Relaxed structures: Fm-3m LaS(100) on Fm-3m Ir(100)

4 cells of LaS(100) on 9 of Ir(100), with [01-1] along [011]; the film is strained by −2.0% and −2.0% in the plane and +0.8% along its normal. The learned potential PET-MAD placed the film on the substrate, for up to three pairs of terminations. DFT then relaxed up to 6 Å on each side of the interface, with the rest of the substrate held and the rest of the film rigid, and the same atoms of each slab alone.

The interface (63 Ir, 16 La and 16 S atoms), relaxed in r2SCAN+rVV10:
95
Lattice="8.1302 0 0 0 8.1302 0 0 0 38.4" pbc="T T F"
Ir 0.005 2.704 7.514
Ir 2.715 2.704 7.514
Ir 5.425 2.704 7.514
Ir 0.005 5.414 7.514
Ir 2.715 5.414 7.514
Ir 5.425 5.414 7.514
Ir 0.005 8.124 7.514
Ir 2.715 8.124 7.514
Ir 5.425 8.124 7.514
Ir 1.358 1.351 9.338
Ir 4.068 1.351 9.338
Ir 6.778 1.351 9.338
Ir 1.358 4.062 9.338
Ir 4.068 4.062 9.338
Ir 6.778 4.062 9.338
Ir 1.358 6.772 9.338
Ir 4.068 6.772 9.338
Ir 6.778 6.772 9.338
Ir 0.001 2.709 11.266
Ir 2.711 2.709 11.266
Ir 5.421 2.709 11.266
Ir 0.001 5.419 11.266
Ir 2.711 5.419 11.266
Ir 5.421 5.419 11.266
Ir 0.001 8.129 11.266
Ir 2.711 8.129 11.266
Ir 5.421 8.129 11.266
Ir 1.355 1.355 13.197
Ir 4.065 1.355 13.197
Ir 6.775 1.355 13.197
Ir 1.355 4.065 13.197
Ir 4.065 4.065 13.197
Ir 6.775 4.065 13.197
Ir 1.355 6.775 13.197
Ir 4.065 6.775 13.197
Ir 6.775 6.775 13.197
Ir 2.715 2.715 15.117
Ir 5.421 2.714 15.123
Ir 8.125 2.715 15.118
Ir 2.715 5.421 15.123
Ir 5.421 5.421 15.125
Ir 8.126 5.421 15.124
Ir 2.715 8.125 15.118
Ir 5.421 8.125 15.124
Ir 8.125 8.124 15.118
Ir 1.355 1.355 17.015
Ir 4.071 1.354 17.062
Ir 6.771 1.354 17.067
Ir 1.355 4.07 17.061
Ir 4.074 4.074 17.074
Ir 6.768 4.074 17.077
Ir 1.355 6.77 17.067
Ir 4.074 6.768 17.078
Ir 6.768 6.767 17.08
Ir 0.001 0.001 18.889
Ir 2.711 0.001 18.884
Ir 0.001 2.711 18.883
Ir 2.711 2.71 18.878
Ir 5.42 2.715 18.925
Ir 2.716 5.419 18.925
Ir 8.125 5.419 18.928
Ir 5.42 8.125 18.928
Ir 5.42 5.42 18.956
La 3.354 3.34 21.506
La 7.374 3.339 21.5
La 3.354 7.359 21.499
La 7.375 7.36 21.494
S 1.301 1.286 22.42
S 5.364 1.284 22.417
S 1.298 5.35 22.417
S 5.366 5.352 22.437
La 1.302 1.287 25.219
La 5.367 1.287 25.233
S 3.335 3.32 25.2
S 7.399 3.32 25.2
La 1.302 5.352 25.233
S 3.335 7.384 25.2
S 7.399 7.384 25.199
La 5.367 5.353 25.252
S 1.301 1.288 28.183
S 5.366 1.288 28.183
La 3.335 3.32 28.189
La 7.4 3.32 28.189
S 1.301 5.353 28.183
S 5.366 5.353 28.183
La 3.335 7.385 28.189
La 7.4 7.385 28.189
La 1.301 1.289 31.011
La 5.366 1.289 31.011
La 1.301 5.354 31.011
La 5.366 5.354 31.011
S 3.335 3.322 31.267
S 7.4 3.322 31.267
S 3.335 7.387 31.267
S 7.4 7.387 31.267

The strained slab of Fm-3m LaS(100) alone (16 La and 16 S atoms), relaxed in r2SCAN+rVV10:
32
Lattice="8.1302 0 0 0 8.1302 0 0 0 22.4" pbc="T T F"
S 1.312 1.303 6.674
S 5.377 1.303 6.675
S 1.312 5.368 6.675
S 5.377 5.368 6.674
La 3.344 3.335 6.956
La 7.409 3.335 6.956
La 3.344 7.401 6.956
La 7.409 7.401 6.955
La 1.312 1.301 9.751
La 5.377 1.301 9.752
S 3.345 3.333 9.761
S 7.41 3.333 9.761
La 1.312 5.366 9.752
La 5.377 5.366 9.752
S 3.345 7.398 9.761
S 7.41 7.398 9.761
S 1.312 1.299 12.663
S 5.378 1.299 12.663
La 3.346 3.33 12.669
La 7.411 3.33 12.669
S 1.312 5.364 12.663
S 5.378 5.364 12.663
La 3.346 7.396 12.669
La 7.411 7.396 12.669
La 1.312 1.3 15.49
La 5.378 1.3 15.49
La 1.312 5.365 15.49
La 5.378 5.365 15.49
S 3.346 3.333 15.746
S 7.411 3.333 15.746
S 3.346 7.398 15.746
S 7.411 7.398 15.746
